Relaxed structures: amorphous La31Te69 oxide

A learned potential made each cell by melting and quenching, and DFT then relaxed it at 0 K.

A cell of the glass, with its volume free (La10O63Te24), relaxed in r2SCAN+rVV10:
97
Lattice="11.7535 0 0 0 11.7535 0 0 0 11.7535" pbc="T T T"
O 4.219 5.81 0.246
O 1.528 5.909 0.202
O 5.4 2.604 0.365
Te 6.477 4.163 0.449
O 2.289 8.443 0.552
Te 0.356 7.245 0.791
O 7.198 10.361 0.898
La 7.861 1.199 1.142
La 3.616 1.188 1.227
O 2.917 3.44 1.225
Te 11.625 3.907 1.447
O 10.927 5.736 1.494
O 4.381 9.881 1.578
Te 3.22 5.225 1.719
O 1.209 1.057 1.873
O 7.414 3.458 1.92
O 5.742 0.431 2.057
O 10.207 3.102 2.285
O 6.799 8.044 2.395
Te 2.729 8.814 2.39
Te 6.056 10.312 2.396
Te 8.662 7.628 2.487
O 4.974 4.79 2.607
O 1.013 7.544 2.563
O 3.919 7.481 2.839
O 10.71 0.236 3.322
O 0.794 4.348 3.263
O 8.256 1.213 3.476
O 8.261 6.08 3.526
Te 0.955 0.354 3.576
O 3.213 0.577 3.767
O 9.274 8.739 3.808
Te 5.007 3.151 3.9
La 8.76 3.67 3.97
La 5.81 6.64 4.147
Te 9.358 0.137 4.682
O 6.405 4.138 4.726
O 0.864 1.723 4.816
Te 0.359 5.403 4.78
O 3.668 3.857 4.928
O 2.11 8.347 5.065
O 10.531 4.525 5.256
O 6.272 8.594 5.29
O 5.229 1.59 5.43
Te 0.313 9.563 5.48
O 4.616 10.631 5.497
Te 3.704 0.491 5.633
O 9.628 1.718 5.686
O 4.126 6.642 5.801
O 10.925 11.087 6.104
O 1.241 4.495 6.155
Te 6.686 10.112 6.261
Te 3.32 8.207 6.514
O 11.116 8.24 6.478
Te 9.041 7.514 6.674
O 8.549 9.332 6.687
Te 7.13 2.751 6.85
La 11.663 2.378 6.867
O 1.319 9.958 7.031
La 3.448 4.699 7.217
O 7.199 6.856 7.295
O 2.293 7.05 7.596
O 5.573 3.421 7.695
O 8.34 3.834 7.709
O 6.095 9.683 7.939
O 7.1 1.196 8.058
O 1.95 2.696 8.18
O 4.156 0.146 8.364
O 9.649 7.572 8.442
Te 0.335 6.432 8.574
La 10.985 9.825 8.583
O 10.986 3.711 8.696
O 4.836 6.304 8.651
O 11.337 0.645 9.024
Te 6.666 6.166 8.99
O 8.776 10.83 9.079
O 1.783 5.345 9.205
Te 8.632 0.899 9.426
O 0.739 7.986 9.549
La 5.218 1.95 9.683
O 3.763 3.862 9.742
O 4.007 9.277 9.703
Te 3.206 11.008 9.709
Te 9.831 4.46 9.938
Te 2.009 3.233 9.995
O 11.054 5.927 10.216
O 6.743 7.61 10.165
La 6.444 9.906 10.229
La 3.196 7.099 10.318
O 7.15 0.575 10.562
O 2.757 1.522 10.618
Te 11.571 0.546 10.916
O 7.522 3.308 10.878
O 11.72 10.461 10.862
O 4.541 11.516 10.982
O 9.687 0.584 11.303
O 10.491 3.485 11.405

A cell of the glass, with its volume free (La12O66Te24), relaxed in r2SCAN+rVV10:
102
Lattice="12.0217 0 0 0 12.0217 0 0 0 12.0217" pbc="T T T"
O 1.222 6.38 0.08
O 0.353 3.674 0.315
O 9.793 9.001 0.397
O 6.671 9.736 1.225
O 4.697 1.092 1.418
Te 11.965 1.82 1.482
O 7.48 6.68 1.511
Te 5.166 2.88 1.673
La 2.789 11.716 1.694
O 2.609 4.9 1.78
O 0.163 11.931 1.786
O 1.766 2.006 1.928
La 2.228 7.339 2.036
O 6.99 2.607 2.1
O 4.908 7.14 2.254
O 0.879 9.238 2.273
La 8.543 8.551 2.355
O 3.691 9.692 2.528
Te 6.291 5.989 2.971
O 4.476 3.186 3.4
O 10.287 7.309 3.412
Te 11.946 10.279 3.504
Te 10.781 5.458 3.609
O 0.612 5.799 3.606
La 2.008 3.694 3.734
O 1.613 11.22 3.93
Te 8.212 2.462 3.982
O 11.534 3.195 4.142
O 7.204 7.216 4.064
Te 4.444 8.959 4.053
O 3.031 7.71 4.308
O 8.848 9.859 4.273
O 3.794 0.838 4.648
O 10.782 0.355 4.664
O 6.914 1.35 4.743
O 7.436 4.026 4.654
O 5.11 5.638 4.791
O 1.276 1.622 4.983
O 0.122 9.202 5.075
O 10.368 5.545 5.444
Te 2.335 0.122 5.49
O 3.621 10.02 5.453
Te 11.276 1.92 5.562
Te 8.284 11.044 5.602
O 9.291 2.472 5.677
La 5.313 2.975 5.659
O 6.486 10.29 5.667
O 2.929 4.017 5.843
La 9.958 7.937 5.832
Te 5.656 6.522 6.376
La 1.98 8.178 6.433
O 8.972 9.907 6.92
Te 5.256 11.15 7.05
O 6.203 4.886 7.117
O 3.909 6.497 7.143
O 8.364 7.055 7.202
La 8.776 4.676 7.266
O 1.189 5.845 7.358
O 0.877 3.027 7.556
Te 2.351 4.127 7.628
O 11.696 8.125 7.627
O 3.944 2.292 7.681
O 7.133 2.436 7.847
O 1.53 10.186 7.8
O 4.943 9.545 7.914
O 6.86 11.498 8.008
Te 8.509 1.223 8.136
Te 11.719 10.049 8.325
O 9.802 2.572 8.427
O 10.724 5.279 8.576
La 7.405 8.844 8.555
O 2.56 7.905 8.782
Te 0.186 6.291 8.994
O 3.938 11.886 8.952
O 5.634 7.178 9.152
Te 3.839 6.664 9.42
Te 3.977 1.667 9.47
O 11.778 11.958 9.547
O 7.976 4.852 9.569
O 9.717 9.374 9.55
La 11.763 2.699 9.739
O 1.051 4.749 9.833
Te 6.305 4.233 9.897
La 3.009 9.925 9.936
O 2.251 2.047 9.96
O 8.345 0.808 10.061
O 0.319 9.494 10.075
O 6.282 9.762 10.55
O 8.08 7.614 10.642
Te 9.89 8.014 10.851
O 3.787 7.753 11.041
O 6.792 2.813 11.226
O 5.65 5.274 11.299
Te 11.88 11.224 11.321
O 9.751 3.013 11.385
O 1.714 11.145 11.588
O 11.95 1.212 11.676
Te 8.383 1.87 11.689
La 6.029 7.546 11.867
Te 6.13 10.984 11.944
Te 1.942 4.661 11.988
O 4.279 10.765 11.97

A cell of the glass, with its volume free (La10O63Te24), relaxed in r2SCAN+rVV10:
97
Lattice="11.6666 0 0 0 11.6666 0 0 0 11.6666" pbc="T T T"
O 3.67 10.191 0.093
O 8.169 9.548 0.164
O 3.826 7.192 0.278
O 0.436 1.339 0.55
Te 10.558 2.41 0.588
La 5.963 10.863 0.615
Te 5.544 3.176 0.687
O 7.512 6.289 0.673
Te 1.901 10.368 0.839
O 11.386 4.057 0.909
Te 0.122 7.409 1.048
O 10.874 9.11 1.067
O 7.397 1.255 1.282
O 2.285 5.211 1.643
O 1.718 8.645 1.604
Te 5.008 6.937 1.725
O 5.69 8.659 1.736
O 9.682 11.255 1.722
Te 8.401 5.149 1.891
Te 8.982 9.402 1.957
O 4.421 3.045 2.206
O 4.573 0.113 2.448
O 9.996 2.123 2.395
Te 8.434 0.706 2.724
O 7.482 10.591 2.658
Te 1.485 4.151 2.935
O 6.938 4.685 2.963
O 9.203 6.276 3.119
O 4.221 6.9 3.493
Te 3.734 1.325 3.56
O 0.528 5.541 3.716
Te 0.378 9.758 3.925
O 10.07 9.822 3.932
O 2.819 4.339 4.296
O 0.277 7.947 4.279
La 5.141 4.486 4.408
O 2.611 9.2 4.369
Te 4.402 9.904 4.418
O 5.121 2.056 4.596
O 3.455 11.55 4.937
Te 11.658 1.583 5.012
La 2.314 6.947 5.042
La 10.325 5.718 5.198
O 6.126 11.121 5.308
O 11.488 3.413 5.409
O 9.998 0.903 5.491
O 0.344 10.537 5.646
Te 6.677 1.071 6.037
Te 6.525 7.42 5.963
O 7.944 6.069 6.138
O 7.609 8.902 6.146
O 4.685 8.997 6.069
O 4.218 5.941 6.335
La 9.583 10.137 6.266
O 6.33 3.848 6.402
O 1.001 1.387 6.61
O 9.255 3.912 6.692
O 10.396 7.794 6.655
O 0.581 5.865 6.861
O 7.851 0.008 7.195
O 1.531 8.417 7.163
O 5.294 0.907 7.379
Te 7.702 4.534 7.506
La 1.712 10.925 7.625
O 6.186 7.392 7.824
La 0.864 3.494 7.93
Te 0.112 7.433 7.886
La 6.042 10.048 7.938
Te 4.498 5.469 8.138
Te 9.45 1.734 8.243
O 3.003 4.36 8.307
O 10.996 10.375 8.299
O 7.77 2.552 8.519
O 3.702 9.931 8.673
O 3.379 1.149 9.121
O 3.577 6.808 9.11
O 8.58 9.496 9.069
O 0.796 0.915 9.224
O 10.435 3.036 9.176
O 9.129 6.145 9.158
Te 5.213 1.599 9.316
O 0.144 5.272 9.567
O 9.29 0.529 9.816
O 5.974 11.63 9.801
Te 10.013 10.408 9.919
Te 3.628 8.719 10.168
O 5.541 8.819 10.251
O 1.683 3.134 10.373
Te 10.148 5.175 10.413
La 7.675 7.67 10.441
Te 1.916 1.319 10.649
O 1.169 10.297 10.812
La 2.397 5.331 10.969
O 1.03 7.302 11.116
O 4.572 4.304 11.243
O 4.915 1.592 11.493
O 10.138 6.787 11.526

A cell of the glass, with its volume free (La12O66Te24), relaxed in r2SCAN+rVV10:
102
Lattice="11.9973 0 0 0 11.9973 0 0 0 11.9973" pbc="T T T"
Te 2.553 11.597 0.039
Te 3.183 5.706 0.136
O 10.046 6.388 0.12
Te 9.164 8.052 0.074
O 7.806 1.871 0.215
O 2.961 1.785 0.314
O 7.325 6.55 0.467
Te 1.302 8.311 0.618
La 10.951 11.014 0.613
O 10.73 1.327 0.883
La 5.295 2.59 0.985
O 3.878 4.438 1.365
O 1.781 6.185 1.408
O 8.492 11.468 1.449
O 10.204 3.854 1.496
O 1.085 3.269 1.717
O 9.912 8.702 1.675
O 2.706 8.839 1.702
O 7.074 4.259 1.864
Te 9.878 2.184 2.292
Te 6.877 6.147 2.254
O 5.549 0.477 2.417
La 11.128 5.889 2.409
O 0.436 10.92 2.449
O 6.958 8.472 2.755
O 8.659 6.334 2.916
Te 5.374 9.48 2.899
O 3.758 2.311 3.082
Te 1.014 0.51 3.392
La 2.524 4.323 3.449
O 3.135 11.485 3.386
O 11.183 1.491 3.569
La 7.682 0.236 3.716
Te 4.414 0.791 3.923
O 6.78 2.39 3.902
O 11.58 7.707 3.945
O 0.027 4.596 4.032
La 1.835 9.22 3.96
O 9.355 3.665 4.123
O 4.581 5.52 4.101
La 9.277 8.474 4.095
O 4.249 8.584 4.076
O 6.112 10.538 4.295
O 9.491 10.841 4.311
Te 7.588 3.892 4.653
O 2.171 6.73 4.765
O 1.534 2.574 4.877
O 0.841 11.492 4.942
Te 11.863 3.257 5.427
O 9.006 1.247 5.561
Te 3.887 6.427 5.574
O 7.334 8.238 5.724
Te 10.39 11.366 5.939
O 9.576 6.835 5.989
O 6.512 0.431 6.208
La 0.03 7.078 6.28
O 1.73 8.911 6.337
O 10.635 9.514 6.335
O 3.343 4.807 6.369
O 7.565 3.262 6.481
O 0.359 4.656 6.617
O 3.853 10.593 6.726
La 6.174 10.106 6.769
Te 7.991 7.037 7.022
Te 7.916 1.333 7.093
O 8.778 11.246 7.156
O 0.755 2.041 7.479
Te 2.302 10.125 7.634
O 5.582 7.754 7.867
O 10.086 2.127 8.335
La 2.164 4.087 8.278
Te 10.221 4.314 8.314
O 8.366 8.359 8.276
O 11.451 11.654 8.313
O 1.429 6.335 8.436
O 10.659 6.321 8.512
O 5.426 2.676 8.639
O 0.039 8.55 8.69
O 3.118 8.792 8.768
Te 11.762 1.418 8.923
La 10.039 9.862 8.876
Te 5.825 4.433 9.234
O 5.688 10.116 9.197
Te 4.335 1.05 9.401
O 11.704 3.987 9.422
O 4.138 5.168 9.423
Te 4.89 8.453 9.439
O 2.872 2.185 9.545
O 8.85 4.43 9.582
Te 0.158 6.934 9.644
O 3.025 11.569 10.221
O 9.235 11.6 10.764
O 5.227 1.149 11.035
O 6.134 4.096 11.061
O 2.148 7.54 11.131
O 10.554 8.957 11.09
O 2.078 4.472 11.213
O 1.253 10.051 11.698
Te 7.711 0.03 11.803
La 8.471 4.367 11.828
O 0.88 0.468 11.965
Te 1.287 2.669 11.987

A cell of the glass, with its volume free (La10O63Te24), relaxed in r2SCAN+rVV10:
97
Lattice="11.7294 0 0 0 11.7294 0 0 0 11.7294" pbc="T T T"
O 0.93 9.9 0.043
O 10.51 11.402 0.06
Te 8.992 0.75 0.233
O 3.642 4.982 0.168
Te 5.152 2.03 0.301
Te 10.482 5.699 0.407
O 6.483 8.163 0.473
O 9.988 2.287 0.74
O 10.671 7.495 0.85
O 6.846 2.238 1.075
Te 8.072 8.819 1.315
O 4.595 0.556 1.396
Te 1.621 7.618 1.467
O 2.048 3.115 1.586
La 4.665 9.867 1.74
O 2.243 11.126 1.79
O 4.594 3.168 2.111
Te 3.182 4.503 2.066
O 9.922 5.101 2.08
O 3.357 7.947 2.144
O 6.49 5.258 2.159
La 11.495 10.727 2.227
O 1.156 5.946 2.255
O 9.101 11.702 2.341
Te 11.216 2.909 2.374
O 8.176 7.288 2.427
O 6.991 9.866 2.45
O 0.679 8.55 2.823
O 0.359 1.296 2.853
La 2.998 1.312 3.137
O 9.626 9.248 3.12
La 7.154 3.076 3.277
O 9.634 2.579 3.4
Te 6.744 6.48 3.555
La 10.599 6.863 3.673
O 4.566 10.821 3.939
Te 8.64 10.791 3.92
O 5.48 1.647 4.054
O 2.734 3.606 4.207
O 11.644 3.963 4.232
O 8.221 5.719 4.367
O 5.758 4.702 4.638
O 10.432 11.259 4.552
O 8.138 1.025 4.749
Te 5.304 0.235 5.257
Te 9.638 1.995 5.412
Te 2.884 8.852 5.419
O 1.269 10.46 5.43
Te 1.338 3.961 5.462
O 3.598 0.875 5.674
O 8.537 3.452 5.725
O 10.632 6.469 5.882
O 1.485 7.732 5.922
O 4.221 7.38 5.956
Te 11.227 9.9 6.015
O 1.278 2.263 6.149
Te 4.756 4.244 6.142
O 7.757 7.765 6.36
O 9.063 10.294 6.727
O 5.769 2.872 6.818
La 8.771 5.609 6.807
Te 7.42 9.456 7.027
O 3.359 9.795 6.988
O 11.296 11.615 6.965
La 2.041 0.218 7.323
O 5.653 5.54 7.327
O 8.914 1.293 7.369
O 11.32 4.406 7.752
La 0.533 6.719 7.807
O 11.678 9.183 7.819
O 2.981 5.936 7.886
Te 4.531 7.05 7.872
O 6.37 0.049 8.113
Te 10.01 0.29 8.495
O 11.283 1.766 8.667
O 8.908 3.839 8.712
O 9.883 6.896 8.748
La 6.996 2.334 8.812
O 7.853 9.226 8.872
O 3.763 0.539 9.008
Te 10.666 3.547 9.259
O 7.163 6.611 9.338
Te 5.179 11.137 9.426
O 1.269 10.937 9.508
O 1.206 7.996 9.767
O 4.387 6.278 9.908
Te 8.602 7.633 9.891
Te 0.11 9.458 9.885
O 9.013 1.356 10.031
Te 3.121 4.812 9.964
O 1.363 5.304 10.091
O 6.042 3.591 10.468
O 6.016 0.633 10.679
O 8.762 5.902 11.33
O 3.664 10.299 11.25
La 6.254 5.622 11.431
Te 2.164 11.364 11.547

A cell of the glass, with its volume free (La10O63Te24), relaxed in r2SCAN+rVV10:
97
Lattice="11.6312 0 0 0 11.6312 0 0 0 11.6312" pbc="T T T"
Te 5.581 0.86 0.15
O 4.381 8.405 0.124
Te 8.787 2.36 0.225
O 4.753 4.036 0.246
Te 10.558 7.268 0.28
O 0.296 1.142 0.531
O 7.6 3.77 0.493
O 6.337 10.804 0.459
Te 2.333 5.811 0.551
O 0.899 7.116 0.594
O 1.313 4.231 0.763
O 3.042 0.177 1.171
O 8.572 1.035 1.562
O 9.967 6.016 1.574
La 6.189 8.574 1.626
O 10.701 8.6 1.636
O 9.973 3.238 1.72
O 5.829 1.727 1.84
O 7.272 6.433 1.79
La 10.377 11.08 1.841
La 1.786 2.149 2.249
La 6.111 4.267 2.258
O 2.034 6.129 2.594
O 3.62 3.775 2.696
Te 3.184 10.691 2.707
O 8.099 9.797 2.759
O 4.696 6.194 2.925
O 5.062 10.528 2.893
Te 8.737 6.528 3.002
O 0.648 10.534 2.977
La 7.039 0.337 3.31
La 0.836 8.264 3.287
O 11.23 1.555 3.428
Te 10.048 3.085 3.588
O 8.324 4.826 3.644
O 2.867 0.579 3.775
Te 3.262 5.267 3.794
O 10.838 6.531 4.101
O 6.676 8.129 4.063
O 8.433 2.253 4.162
O 1.549 3.779 4.183
O 9.697 10.997 4.279
Te 8.598 9.469 4.604
O 5.604 3.683 4.767
O 2.262 9.629 4.94
O 5.726 1.03 5.179
Te 4.362 2.31 5.255
O 11.252 8.845 5.305
La 0.209 11.461 5.3
Te 5.549 7.486 5.409
O 7.333 10.547 5.432
O 1.201 6.584 5.916
Te 11.009 7.084 5.949
O 1.5 1.729 6.026
Te 0.929 3.488 5.98
O 4.879 9.16 5.961
La 7.534 3.136 6.279
O 9.436 4.577 6.491
O 10.318 1.63 6.613
O 7.027 7.467 6.607
Te 2.82 9.494 6.711
O 2.453 4.145 6.873
O 3.602 11.164 6.996
O 4.881 2.453 7.097
La 5.937 11.104 7.288
O 1.143 10.348 7.38
O 7.792 1.047 7.453
O 10.19 10.667 7.483
O 4.728 6.638 7.587
O 7.052 5.025 7.984
La 2.388 6.274 8.047
O 0.1 7.883 7.966
Te 9.591 1.018 8.181
Te 9.536 4.92 8.318
O 11.52 4.557 8.458
Te 6.396 6.754 8.467
Te 3.463 1.961 8.564
Te 11.333 9.595 8.639
O 9.056 3.168 8.807
O 5.365 9.318 9.085
O 4.844 0.88 9.171
O 9.514 8.73 9.239
O 0.141 1.067 9.272
O 3.96 3.686 9.288
O 2.761 8.122 9.522
O 5.433 5.87 10.058
O 1.699 5.395 10.204
Te 5.642 4.005 10.262
Te 3.892 9.41 10.264
Te 8.366 9.829 10.341
Te 0.327 4.045 10.384
O 2.49 1.797 10.502
Te 1.183 0.42 10.665
O 7.202 1.452 10.904
O 10.612 5.214 10.883
O 9.801 10.721 11.127
O 8.069 8.483 11.589
